Relaxed structures: Fm-3m LiI(100) on F-43m ZrCoBi(110)

3 cells of LiI(100) on 2 of ZrCoBi(110), with [011] along [1-10]; the film is strained by +3.3% and −2.6% in the plane and −0.1% along its normal. The learned potential PET-MAD placed the film on the substrate, for up to three pairs of terminations. DFT then relaxed up to 6 Å on each side of the interface, with the rest of the substrate held and the rest of the film rigid, and the same atoms of each slab alone.

The interface (22 Bi, 22 Co, 21 I, 21 Li and 22 Zr atoms), relaxed in r2SCAN+rVV10:
108
Lattice="4.361 0 0 0 12.3349 0 0 0 57.6" pbc="T T F"
Bi 4.358 3.041 7.149
Bi 4.358 9.208 7.149
Zr 4.358 6.137 7.522
Zr 4.358 12.304 7.522
Co 2.177 4.608 7.586
Co 2.177 10.776 7.586
Co 4.358 1.503 9.523
Zr 2.18 3.105 9.478
Co 4.358 7.671 9.523
Zr 2.18 9.273 9.478
Bi 2.178 0.031 9.623
Bi 2.178 6.199 9.623
Bi 4.36 3.071 11.705
Bi 4.36 9.239 11.705
Co 2.179 4.622 11.752
Zr 0 6.151 11.755
Co 2.179 10.79 11.752
Zr 0 12.318 11.755
Bi 2.18 0 13.899
Co 0 1.542 13.899
Zr 2.18 3.084 13.899
Bi 2.18 6.168 13.899
Co 0 7.709 13.899
Zr 2.18 9.251 13.899
Zr 0 0 16.08
Bi 0 3.084 16.08
Co 2.18 4.626 16.08
Zr 0 6.168 16.08
Bi 0 9.251 16.08
Co 2.18 10.793 16.08
Bi 2.18 0 18.26
Co 0 1.542 18.26
Zr 2.18 3.084 18.26
Bi 2.18 6.168 18.26
Co 0 7.709 18.26
Zr 2.18 9.251 18.26
Zr 0 0 20.441
Bi 0 3.084 20.441
Co 2.18 4.626 20.441
Zr 0 6.168 20.441
Bi 0 9.251 20.441
Co 2.18 10.793 20.441
Bi 2.18 0 22.622
Co 0 1.542 22.622
Zr 2.18 3.084 22.622
Bi 2.18 6.168 22.622
Co 0 7.709 22.622
Zr 2.18 9.251 22.622
Bi 0 3.075 24.834
Co 2.18 4.627 24.794
Zr 0 6.151 24.778
Bi 4.36 9.247 24.806
Co 2.18 10.806 24.788
Zr 0 12.33 24.788
Bi 2.18 0.052 26.927
Bi 2.18 6.216 26.911
Co 4.36 1.522 27.035
Co 4.36 7.68 26.979
Zr 2.179 9.294 26.997
Zr 2.18 3.142 27.067
Co 2.181 4.692 29.028
Zr 0 6.135 29.042
Co 2.178 10.805 28.994
Zr 4.36 12.265 29.053
Bi 0 3 29.346
Bi 4.357 9.171 29.256
Li 2.162 9.077 31.223
I 2.182 6.241 31.293
I 2.181 11.933 31.331
Li 4.346 1.465 31.929
Li 4.344 4.405 31.9
I 2.154 2.913 33.093
I 1.895 9.034 34.392
I 4.324 0.706 35.74
Li 2.147 6.756 35.71
Li 2.145 11.331 35.686
Li 2.128 2.875 35.785
I 4.325 5.057 35.759
Li 4.332 0.829 38.667
I 2.152 2.885 38.667
Li 4.332 4.941 38.667
I 2.152 6.997 38.667
Li 4.332 9.053 38.667
I 2.152 11.108 38.667
I 4.332 0.829 41.651
Li 2.152 2.885 41.651
I 4.332 4.941 41.651
Li 2.152 6.997 41.651
I 4.332 9.053 41.651
Li 2.152 11.108 41.651
Li 4.332 0.829 44.635
I 2.152 2.885 44.635
Li 4.332 4.941 44.635
I 2.152 6.997 44.635
Li 4.332 9.053 44.635
I 2.152 11.108 44.635
I 4.335 0.827 47.544
I 4.335 4.938 47.544
I 4.335 9.05 47.544
Li 2.166 2.892 47.675
Li 2.166 7.004 47.675
Li 2.166 11.115 47.675
Li 4.336 0.831 50.337
Li 4.336 4.942 50.337
Li 4.336 9.054 50.337
I 2.156 2.882 50.598
I 2.156 6.993 50.598
I 2.156 11.105 50.598

The strained slab of Fm-3m LiI(100) alone (21 I and 21 Li atoms), relaxed in r2SCAN+rVV10:
42
Lattice="4.361 0 0 0 12.3349 0 0 0 32" pbc="T T F"
I 2.122 2.927 7.054
I 2.122 7.038 7.054
I 2.122 11.15 7.054
Li 4.301 0.873 7.314
Li 4.301 4.985 7.314
Li 4.301 9.097 7.314
Li 2.117 2.931 9.978
Li 2.117 7.043 9.978
Li 2.117 11.154 9.978
I 4.299 0.873 10.107
I 4.299 4.985 10.107
I 4.299 9.097 10.107
Li 4.298 0.875 13.015
I 2.117 2.931 13.015
Li 4.298 4.987 13.015
I 2.117 7.042 13.015
Li 4.298 9.098 13.015
I 2.117 11.154 13.015
I 4.298 0.875 15.999
Li 2.117 2.931 15.999
I 4.298 4.987 15.999
Li 2.117 7.042 15.999
I 4.298 9.098 15.999
Li 2.117 11.154 15.999
Li 4.298 0.875 18.983
I 2.117 2.931 18.983
Li 4.298 4.987 18.983
I 2.117 7.042 18.983
Li 4.298 9.098 18.983
I 2.117 11.154 18.983
I 4.3 0.872 21.893
I 4.3 4.984 21.893
I 4.3 9.096 21.893
Li 2.131 2.937 22.023
Li 2.131 7.049 22.023
Li 2.131 11.161 22.023
Li 4.301 0.876 24.685
Li 4.301 4.988 24.685
Li 4.301 9.1 24.685
I 2.122 2.927 24.946
I 2.122 7.039 24.946
I 2.122 11.15 24.946
